Relaxed crystal structures

CuIn2PN4 (I-4), relaxed in r2SCAN:
{"group": "I-4", "cell": {"a": 4.6, "c": 9.301}, "sites": [["P", "2a", 0, 0, 0], ["In", "2b", 0, 0, 0.5], ["Cu", "2c", 0, 0.5, 0.25], ["In", "2d", 0, 0.5, 0.75], ["N", "8g", 0.2011, 0.2083, 0.1068]]}

BaSnN2 (I-42d), relaxed in r2SCAN:
{"group": "I-42d", "cell": {"a": 6.135, "c": 7.883}, "sites": [["Sn", "4a", 0, 0, 0], ["Ba", "4b", 0, 0, 0.5], ["N", "8d", 0.1638, 0.25, 0.125]]}

BaSrSn2N4 (I-4), relaxed in r2SCAN:
{"group": "I-4", "cell": {"a": 6.025, "c": 7.851}, "sites": [["Sn", "2a", 0, 0, 0], ["Ba", "2b", 0, 0, 0.5], ["Sn", "2c", 0, 0.5, 0.25], ["Sr", "2d", 0, 0.5, 0.75], ["N", "8g", 0.1734, 0.2416, 0.1335]]}

SrSnN2 (Pbca), relaxed in r2SCAN:
{"group": "Pbca", "cell": {"a": 5.854, "b": 11.745, "c": 15.948}, "sites": [["Sn", "8c", 0.2788, 0.0109, 0.1885], ["Sn", "8c", 0.2906, 0.2632, 0.0655], ["Sr", "8c", 0.7583, 0.0106, 0.0587], ["Sr", "8c", 0.8064, 0.2759, 0.1849], ["N", "8c", 0.5463, 0.3359, -0.0073], ["N", "8c", 0.0978, 0.4057, 0.0942], ["N", "8c", 0.409, 0.1747, 0.1695], ["N", "8c", 0.44, 0.9604, 0.2984]]}

SrSnN2 (Pna21), relaxed in r2SCAN:
{"group": "Pna2_1", "cell": {"a": 5.84, "b": 8.485, "c": 5.671}, "sites": [["Sn", "4a", 0.0559, 0.1259, 0], ["Sr", "4a", 0.0522, 0.6237, -0.0248], ["N", "4a", 0.0232, 0.0928, 0.3635], ["N", "4a", 0.0967, 0.6586, 0.4295]]}

BaSnN2 (P212121), no spin, relaxed in r2SCAN:
{"group": "P2_12_12_1", "cell": {"a": 6.098, "b": 6.114, "c": 7.913}, "sites": [["Ba", "4a", 0.0372, 0.2536, 0.125], ["Sn", "4a", 0.0052, 0.2674, 0.6248], ["N", "4a", 0.1608, 0.0397, 0.7778], ["N", "4a", 0.236, 0.4087, 0.4663]]}
